Relaxed structures from a DFT study of cyclo[C(CH2CH3)(O)CHCHCHCH] adsorbed on Co(0001)

They can include metastable forms and reference structures, such as a clean host or a free molecule. Learned potentials proposed many of the starting structures, and made any amorphous part.

A slab (C7Co64H9O, net moment 103.6 μB), relaxed in rev-vdW-DF2 with the first 32 atoms held:
81
Lattice="9.913 0 0 -4.9565 8.5849 0 0 0 25" pbc="T T F"
Co 0 1.431 6
Co 2.478 1.431 6
Co 4.957 1.431 6
Co 7.435 1.431 6
Co -1.239 3.577 6
Co 1.239 3.577 6
Co 3.717 3.577 6
Co 6.196 3.577 6
Co -2.478 5.723 6
Co 0 5.723 6
Co 2.478 5.723 6
Co 4.957 5.723 6
Co -3.717 7.87 6
Co -1.239 7.87 6
Co 1.239 7.87 6
Co 3.717 7.87 6
Co 1.239 0.715 8.001
Co 3.717 0.715 8.001
Co 6.196 0.715 8.001
Co 8.674 0.715 8.001
Co 0 2.862 8.001
Co 2.478 2.862 8.001
Co 4.957 2.862 8.001
Co 7.435 2.862 8.001
Co -1.239 5.008 8.001
Co 1.239 5.008 8.001
Co 3.717 5.008 8.001
Co 6.196 5.008 8.001
Co -2.478 7.154 8.001
Co 0 7.154 8.001
Co 2.478 7.154 8.001
Co 4.957 7.154 8.001
Co 2.483 1.438 10.039
Co 4.959 1.439 10.021
Co 7.45 1.426 10.032
Co -1.236 3.571 10.026
Co 3.71 3.578 10.05
Co 6.194 3.581 10.028
Co -2.47 5.719 10.03
Co 0.005 5.715 10.025
Co 2.484 5.726 10.036
Co -3.713 7.866 10.003
Co -1.231 7.865 10.024
Co 1.251 7.865 10.035
Co -0.012 1.418 10.076
Co 1.239 3.566 10.062
Co 4.961 5.742 10.051
Co 3.743 7.868 10.072
Co 6.151 0.728 11.945
Co 1.299 0.679 11.976
Co 3.759 0.698 11.952
Co -0.017 2.876 12.027
Co 4.956 2.868 11.977
Co 7.416 2.875 11.955
Co -1.228 5 11.963
Co 1.242 5.033 11.962
Co 3.721 5.01 11.965
Co 6.205 4.997 11.965
Co -2.461 7.143 11.959
Co -0.004 7.141 11.963
Co 2.46 7.158 11.996
Co 8.544 0.717 12.094
Co 2.499 2.85 12.052
Co 4.995 7.163 12.087
O 1.068 2.029 13.444
C -4.139 8.132 13.909
C 4.559 7.342 14.02
C 3.416 8.268 13.999
C 8.848 1.03 14.075
C 0.443 1.016 14.3
H 2.416 7.963 14.329
H -3.219 7.734 14.355
H 8.249 1.833 14.511
H 4.507 6.379 14.534
H 1.005 3.47 15.554
C 0.88 1.306 15.742
H 1.971 1.144 15.791
C 0.542 2.72 16.211
H -0.543 2.9 16.218
H 0.411 0.551 16.396
H 0.912 2.882 17.233

A slab (C7Co64H9O, net moment 103.9 μB), relaxed in rev-vdW-DF2 with the first 32 atoms held:
81
Lattice="9.913 0 0 -4.9565 8.5849 0 0 0 25" pbc="T T F"
Co 0 1.431 6
Co 2.478 1.431 6
Co 4.957 1.431 6
Co 7.435 1.431 6
Co -1.239 3.577 6
Co 1.239 3.577 6
Co 3.717 3.577 6
Co 6.196 3.577 6
Co -2.478 5.723 6
Co 0 5.723 6
Co 2.478 5.723 6
Co 4.957 5.723 6
Co -3.717 7.87 6
Co -1.239 7.87 6
Co 1.239 7.87 6
Co 3.717 7.87 6
Co 1.239 0.715 8.001
Co 3.717 0.715 8.001
Co 6.196 0.715 8.001
Co 8.674 0.715 8.001
Co 0 2.862 8.001
Co 2.478 2.862 8.001
Co 4.957 2.862 8.001
Co 7.435 2.862 8.001
Co -1.239 5.008 8.001
Co 1.239 5.008 8.001
Co 3.717 5.008 8.001
Co 6.196 5.008 8.001
Co -2.478 7.154 8.001
Co 0 7.154 8.001
Co 2.478 7.154 8.001
Co 4.957 7.154 8.001
Co -0.012 1.429 10.044
Co 2.483 1.438 10.019
Co 4.98 1.43 10.045
Co -1.236 3.58 10.035
Co 6.203 3.58 10.035
Co -2.472 5.726 10.03
Co 2.485 5.693 10.018
Co -3.711 7.869 10.039
Co -1.235 7.868 10.039
Co 1.226 7.878 10.007
Co 3.742 7.877 10.008
Co 7.44 1.414 10.078
Co 1.242 3.587 10.05
Co 3.726 3.586 10.052
Co 0.009 5.728 10.063
Co 4.958 5.727 10.064
Co 2.48 7.173 11.838
Co 1.261 0.741 11.958
Co 3.702 0.741 11.957
Co 2.483 2.838 11.969
Co 0 2.873 11.965
Co 4.963 2.875 11.966
Co 7.437 2.865 11.971
Co -1.246 5.013 11.976
Co 6.21 5.013 11.975
Co -2.473 7.153 11.967
Co -0.032 7.19 12.011
Co 4.996 7.189 12.012
Co 6.175 0.702 12.094
Co 8.704 0.698 12.097
Co 1.193 5.002 12.058
Co 3.769 5.001 12.063
O 2.483 5.798 13.389
C 1.28 7.978 13.827
C 3.688 7.969 13.832
C 6.71 0.754 14.049
C 8.184 0.747 14.054
C 2.481 7.044 14.151
H 0.307 7.686 14.251
H 4.653 7.66 14.266
H 6.137 1.511 14.588
H 8.761 1.5 14.594
H 1.306 4.84 15.464
C 2.505 6.648 15.641
H 3.46 6.123 15.812
H 0.37 6.27 15.96
C 1.339 5.759 16.066
H 2.53 7.576 16.235
H 1.446 5.473 17.123

A slab (C7Co64H9O, net moment 103.5 μB), relaxed in rev-vdW-DF2 with the first 32 atoms held:
81
Lattice="9.913 0 0 -4.9565 8.5849 0 0 0 25" pbc="T T F"
Co 0 1.431 6
Co 2.478 1.431 6
Co 4.957 1.431 6
Co 7.435 1.431 6
Co -1.239 3.577 6
Co 1.239 3.577 6
Co 3.717 3.577 6
Co 6.196 3.577 6
Co -2.478 5.723 6
Co 0 5.723 6
Co 2.478 5.723 6
Co 4.957 5.723 6
Co -3.717 7.87 6
Co -1.239 7.87 6
Co 1.239 7.87 6
Co 3.717 7.87 6
Co 1.239 0.715 8.001
Co 3.717 0.715 8.001
Co 6.196 0.715 8.001
Co 8.674 0.715 8.001
Co 0 2.862 8.001
Co 2.478 2.862 8.001
Co 4.957 2.862 8.001
Co 7.435 2.862 8.001
Co -1.239 5.008 8.001
Co 1.239 5.008 8.001
Co 3.717 5.008 8.001
Co 6.196 5.008 8.001
Co -2.478 7.154 8.001
Co 0 7.154 8.001
Co 2.478 7.154 8.001
Co 4.957 7.154 8.001
Co 0.016 1.425 10.039
Co 4.96 1.431 10.025
Co 7.437 1.429 10.023
Co -1.233 3.577 10.003
Co 3.722 3.577 10.025
Co 6.2 3.574 10.029
Co 2.476 5.712 10.032
Co 4.97 5.726 10.027
Co -1.23 7.863 10.036
Co 1.238 7.862 10.034
Co 3.732 7.865 10.019
Co 2.481 1.435 10.062
Co 1.246 3.594 10.077
Co -2.455 5.713 10.051
Co -0.005 5.702 10.073
Co -3.703 7.877 10.05
Co 8.647 0.693 11.95
Co 2.518 7.187 11.943
Co 3.749 0.699 11.963
Co 6.197 0.725 11.963
Co -0.05 2.834 11.978
Co 2.507 2.865 12.025
Co 4.955 2.857 11.961
Co 7.424 2.854 11.959
Co 3.744 5.016 11.956
Co 6.187 5.006 11.964
Co -2.473 7.151 11.966
Co 0.019 7.168 11.996
Co 4.968 7.153 11.976
Co 1.229 0.707 12.052
Co -1.248 4.972 12.084
Co 1.313 5.12 12.099
O 1.227 2.357 13.445
C -0.796 3.819 13.905
C -0.866 5.27 14.01
C 0.511 5.789 14.002
C 1.431 4.698 14.083
C 0.659 3.405 14.303
H 0.749 6.807 14.334
H -1.606 3.228 14.351
H 2.427 4.801 14.524
H -1.673 5.799 14.524
H 0.144 1.918 15.749
C 0.723 2.857 15.734
H 1.777 2.582 15.915
H -0.833 4.07 16.678
C 0.227 3.814 16.816
H 0.802 4.751 16.82
H 0.331 3.353 17.808

A slab (C7Co64H9O, net moment 103.6 μB), relaxed in rev-vdW-DF2 with the first 32 atoms held:
81
Lattice="9.913 0 0 -4.9565 8.5849 0 0 0 25" pbc="T T F"
Co 0 1.431 6
Co 2.478 1.431 6
Co 4.957 1.431 6
Co 7.435 1.431 6
Co -1.239 3.577 6
Co 1.239 3.577 6
Co 3.717 3.577 6
Co 6.196 3.577 6
Co -2.478 5.723 6
Co 0 5.723 6
Co 2.478 5.723 6
Co 4.957 5.723 6
Co -3.717 7.87 6
Co -1.239 7.87 6
Co 1.239 7.87 6
Co 3.717 7.87 6
Co 1.239 0.715 8.001
Co 3.717 0.715 8.001
Co 6.196 0.715 8.001
Co 8.674 0.715 8.001
Co 0 2.862 8.001
Co 2.478 2.862 8.001
Co 4.957 2.862 8.001
Co 7.435 2.862 8.001
Co -1.239 5.008 8.001
Co 1.239 5.008 8.001
Co 3.717 5.008 8.001
Co 6.196 5.008 8.001
Co -2.478 7.154 8.001
Co 0 7.154 8.001
Co 2.478 7.154 8.001
Co 4.957 7.154 8.001
Co -0.004 1.424 10.045
Co 2.48 1.429 10.019
Co 7.443 1.422 10.036
Co -1.23 3.576 10.016
Co 1.246 3.582 10.018
Co 3.725 3.577 10.023
Co -2.483 5.711 10.039
Co 0.009 5.728 10.034
Co 2.494 5.725 10.036
Co -3.709 7.866 10.028
Co -1.231 7.869 10.029
Co 1.249 7.877 10.041
Co 4.966 1.444 10.059
Co 6.177 3.569 10.069
Co 4.976 5.713 10.059
Co 3.728 7.879 10.057
Co 2.45 2.842 11.942
Co 0.054 2.877 11.948
Co 1.24 0.705 11.967
Co 3.696 0.696 11.962
Co 6.151 0.702 12.017
Co 7.491 2.926 11.955
Co -1.201 5.017 11.97
Co 1.25 5.014 11.968
Co 3.721 5.001 11.986
Co 2.489 7.126 11.969
Co -2.47 7.163 11.961
Co 0.008 7.163 11.971
Co 4.966 7.157 11.969
Co 8.715 0.722 12.066
Co 4.858 2.851 12.089
Co 6.246 4.993 12.098
O 7.315 1.522 13.393
C 7.081 4.009 13.891
C 4.726 3.879 14.024
C 5.868 4.8 14.041
C 5.195 2.528 14.072
C 6.708 2.534 14.274
H -1.906 4.4 14.332
H 3.728 4.185 14.355
H 4.599 1.725 14.511
H 5.83 5.758 14.563
H 7.269 0.061 15.493
C 7.173 2.225 15.702
H 8.266 2.375 15.73
H 5.741 0.643 16.195
C 6.828 0.811 16.166
H 6.725 2.979 16.372
H 7.218 0.636 17.178

A slab (C7Co64H9O, net moment 103.6 μB), relaxed in rev-vdW-DF2 with the first 32 atoms held:
81
Lattice="9.913 0 0 -4.9565 8.5849 0 0 0 25" pbc="T T F"
Co 0 1.431 6
Co 2.478 1.431 6
Co 4.957 1.431 6
Co 7.435 1.431 6
Co -1.239 3.577 6
Co 1.239 3.577 6
Co 3.717 3.577 6
Co 6.196 3.577 6
Co -2.478 5.723 6
Co 0 5.723 6
Co 2.478 5.723 6
Co 4.957 5.723 6
Co -3.717 7.87 6
Co -1.239 7.87 6
Co 1.239 7.87 6
Co 3.717 7.87 6
Co 1.239 0.715 8.001
Co 3.717 0.715 8.001
Co 6.196 0.715 8.001
Co 8.674 0.715 8.001
Co 0 2.862 8.001
Co 2.478 2.862 8.001
Co 4.957 2.862 8.001
Co 7.435 2.862 8.001
Co -1.239 5.008 8.001
Co 1.239 5.008 8.001
Co 3.717 5.008 8.001
Co 6.196 5.008 8.001
Co -2.478 7.154 8.001
Co 0 7.154 8.001
Co 2.478 7.154 8.001
Co 4.957 7.154 8.001
Co 0.01 1.439 10.041
Co 4.965 1.427 10.027
Co 7.443 1.43 10.028
Co 1.247 3.568 10.037
Co 3.713 3.57 10.045
Co 6.198 3.575 10.019
Co -2.47 5.723 10.023
Co 2.487 5.722 10.016
Co 4.964 5.728 10.017
Co -3.701 7.871 10.036
Co 1.235 7.857 10.037
Co 3.726 7.875 10.034
Co 2.488 1.44 10.057
Co -1.229 3.589 10.059
Co -0.019 5.715 10.068
Co -1.22 7.86 10.057
Co 3.772 5.023 11.948
Co 6.168 4.988 11.942
Co 1.25 0.688 11.969
Co 3.727 0.719 11.968
Co 6.204 0.724 11.96
Co 8.682 0.725 11.971
Co -0.043 2.849 12.019
Co 7.414 2.842 11.962
Co 4.957 2.851 11.966
Co 1.295 5.074 11.956
Co -2.474 7.147 11.985
Co 2.516 7.164 11.97
Co 4.967 7.16 11.967
Co 2.519 2.869 12.067
Co -1.338 4.996 12.092
Co 0.049 7.139 12.092
O 1.12 3.672 13.397
C 0.879 6.161 13.887
C -1.478 6.021 14.019
C -0.339 6.948 14.029
C -0.999 4.673 14.076
C 0.512 4.687 14.276
H 1.802 6.559 14.329
H -2.476 6.323 14.352
H -1.584 3.867 14.527
H -0.383 7.904 14.555
C 0.975 4.341 15.696
H 2.079 4.366 15.695
H 0.682 3.292 15.873
H 0.734 6.287 16.664
H -0.682 5.223 16.812
C 0.417 5.243 16.794
H 0.774 4.907 17.778
